Relaxed structures: P212121 KAs(010) on Fd-3m Si(111)

1 cell of KAs(010) on 6 of Si(111), with [100] along [1-21]; the film is strained by +3.9% and −0.3% in the plane and −1.3% along its normal. The learned potential PET-MAD placed the film on the substrate, for up to three pairs of terminations. DFT then relaxed up to 6 Å on each side of the interface, with the rest of the substrate held and the rest of the film rigid, and the same atoms of each slab alone.

The interface (28 As, 6 H, 28 K and 96 Si atoms), relaxed in r2SCAN+rVV10:
158
Lattice="0 6.6516 0 -11.5209 0 0 0 0 64" pbc="T T F"
H -11.509 0.006 7.38
H -7.669 0.006 7.38
H -3.829 0.006 7.38
H -9.589 3.332 7.38
H -5.749 3.332 7.38
H -1.909 3.332 7.38
Si -11.512 0.004 8.874
Si -7.672 0.004 8.874
Si -3.832 0.004 8.874
Si -9.592 3.33 8.874
Si -5.752 3.33 8.874
Si -1.911 3.33 8.874
Si -9.593 1.111 9.63
Si -5.753 1.111 9.63
Si -1.913 1.111 9.63
Si -11.513 4.437 9.63
Si -7.673 4.437 9.63
Si -3.833 4.437 9.63
Si -9.591 1.112 11.979
Si -5.751 1.112 11.979
Si -1.911 1.112 11.979
Si -11.512 4.438 11.979
Si -7.671 4.438 11.979
Si -3.831 4.438 11.979
Si -11.511 2.22 12.758
Si -7.671 2.22 12.758
Si -3.831 2.22 12.758
Si -9.591 5.546 12.758
Si -5.751 5.546 12.758
Si -1.911 5.546 12.758
Si -7.681 2.217 15.105
Si -3.84 2.217 15.105
Si 0 2.217 15.105
Si -9.601 5.543 15.105
Si -5.76 5.543 15.105
Si -1.92 5.543 15.105
Si -7.681 0 15.889
Si -3.84 0 15.889
Si 0 0 15.889
Si -9.601 3.326 15.889
Si -5.76 3.326 15.889
Si -1.92 3.326 15.889
Si -7.681 0 18.241
Si -3.84 0 18.241
Si 0 0 18.241
Si -9.601 3.326 18.241
Si -5.76 3.326 18.241
Si -1.92 3.326 18.241
Si -9.601 1.109 19.024
Si -5.76 1.109 19.024
Si -1.92 1.109 19.024
Si -7.681 4.434 19.024
Si -3.84 4.434 19.024
Si 0 4.434 19.024
Si -9.601 1.109 21.376
Si -5.76 1.109 21.376
Si -1.92 1.109 21.376
Si -7.681 4.434 21.376
Si -3.84 4.434 21.376
Si 0 4.434 21.376
Si -7.681 2.217 22.16
Si -3.84 2.217 22.16
Si 0 2.217 22.16
Si -9.601 5.543 22.16
Si -5.76 5.543 22.16
Si -1.92 5.543 22.16
Si -7.681 2.217 24.512
Si -3.84 2.217 24.512
Si 0 2.217 24.512
Si -9.601 5.543 24.512
Si -5.76 5.543 24.512
Si -1.92 5.543 24.512
Si -7.681 0 25.296
Si -3.84 0 25.296
Si 0 0 25.296
Si -9.601 3.326 25.296
Si -5.76 3.326 25.296
Si -1.92 3.326 25.296
Si -7.726 0.027 27.632
Si -5.75 3.359 27.631
Si -3.821 0.008 27.654
Si -0.006 0.014 27.689
Si -9.634 3.32 27.655
Si -1.911 3.317 27.662
Si -5.781 1.12 28.307
Si -7.692 4.454 28.342
Si -9.608 1.129 28.523
Si -1.925 1.119 28.508
Si -3.832 4.443 28.454
Si -0.01 4.441 28.466
Si -5.747 1.125 30.63
Si -7.737 4.455 30.693
Si -0.02 4.385 30.829
Si -1.868 1.047 30.891
Si -9.659 1.096 30.929
Si -3.664 4.406 30.853
Si -5.697 5.491 31.109
Si -7.633 2.256 31.476
Si -3.868 2.137 31.562
Si -9.632 5.494 31.593
Si -0.025 2.223 31.78
Si -1.817 5.535 31.817
As -6.702 2.949 33.687
K -7.444 6.4 33.68
As -4.579 1.711 33.798
K -3.901 4.962 34.229
K -10.669 4.127 34.543
K -1.419 1.076 35.022
As -9.536 0.757 35.861
As -7.818 2.327 35.88
As -1.856 4.282 36.777
K -4.597 2.477 37.045
K -7.032 5.503 37.216
As -3.549 5.967 37.494
As -1.089 2.647 38.451
K -11.385 6.136 38.508
K -9.102 2.203 38.929
As -2.755 0.971 39.207
As -8.521 5.482 40.061
K -3.334 4.264 40.333
K -5.679 0.427 40.628
As -6.851 3.741 40.791
As -9.426 0.432 41.744
K -10.604 3.754 41.91
K -1.415 0.928 42.198
As -7.764 2.16 42.484
As -1.998 4.295 43.331
K -7.189 5.522 43.61
K -4.845 2.705 43.899
As -3.666 6.043 44.062
As -1.081 2.693 45.02
K -11.441 6.027 45.183
K -9.102 2.203 45.475
As -2.755 0.971 45.754
As -8.521 5.482 46.608
K -3.334 4.264 46.88
K -5.679 0.427 47.174
As -6.851 3.741 47.338
As -9.426 0.432 48.29
K -10.604 3.754 48.457
K -1.415 0.928 48.744
As -7.764 2.16 49.03
As -1.998 4.295 49.878
K -7.189 5.522 50.156
K -4.845 2.705 50.445
As -3.676 6.033 50.62
As -1.131 2.697 51.588
K -11.514 6.056 51.839
K -9.127 2.116 51.932
As -2.797 0.949 52.349
As -8.565 5.279 53.066
K -3.404 4.194 53.386
K -5.848 0.42 53.558
As -6.881 3.616 53.883
As -9.481 0.273 54.669
K -10.72 3.407 54.81
As -7.85 1.977 55.557
K -7.578 5.23 56.612

The strained slab of P212121 KAs(010) alone (28 As and 28 K atoms), relaxed in r2SCAN+rVV10:
56
Lattice="0 6.6516 0 -11.5209 0 0 0 0 38.4" pbc="T T F"
K -8.679 1.952 7.147
As -8.418 5.351 8.171
K -5.538 0.115 8.965
As -6.773 3.652 9.049
As -9.382 0.342 9.857
K -10.41 3.8 10.193
K -1.271 0.885 10.38
As -7.7 2.014 10.67
As -1.934 4.321 11.398
K -7.149 5.47 11.807
K -4.741 2.759 11.877
As -3.614 6.072 12.13
As -1.072 2.748 13.131
K -11.448 6.062 13.364
K -9.106 2.236 13.581
As -2.759 1.004 13.859
As -8.525 5.515 14.713
K -3.338 4.297 14.985
K -5.684 0.46 15.28
As -6.856 3.773 15.443
As -9.431 0.464 16.396
K -10.608 3.787 16.562
K -1.419 0.96 16.85
As -7.769 2.192 17.136
As -2.002 4.328 17.983
K -7.193 5.554 18.262
K -4.849 2.738 18.551
As -3.671 6.076 18.714
As -1.085 2.726 19.672
K -11.445 6.06 19.835
K -9.106 2.236 20.127
As -2.759 1.004 20.406
As -8.525 5.515 21.26
K -3.338 4.297 21.532
K -5.684 0.46 21.826
As -6.856 3.773 21.99
As -9.431 0.464 22.942
K -10.608 3.787 23.109
K -1.419 0.96 23.396
As -7.769 2.192 23.682
As -2.002 4.328 24.53
K -7.193 5.554 24.808
K -4.849 2.738 25.097
As -3.681 6.066 25.272
As -1.136 2.73 26.24
K -11.518 6.088 26.491
K -9.132 2.148 26.584
As -2.801 0.981 27.001
As -8.569 5.311 27.718
K -3.408 4.226 28.038
K -5.853 0.452 28.21
As -6.885 3.648 28.535
As -9.486 0.305 29.321
K -10.724 3.439 29.462
As -7.854 2.009 30.209
K -7.583 5.262 31.264
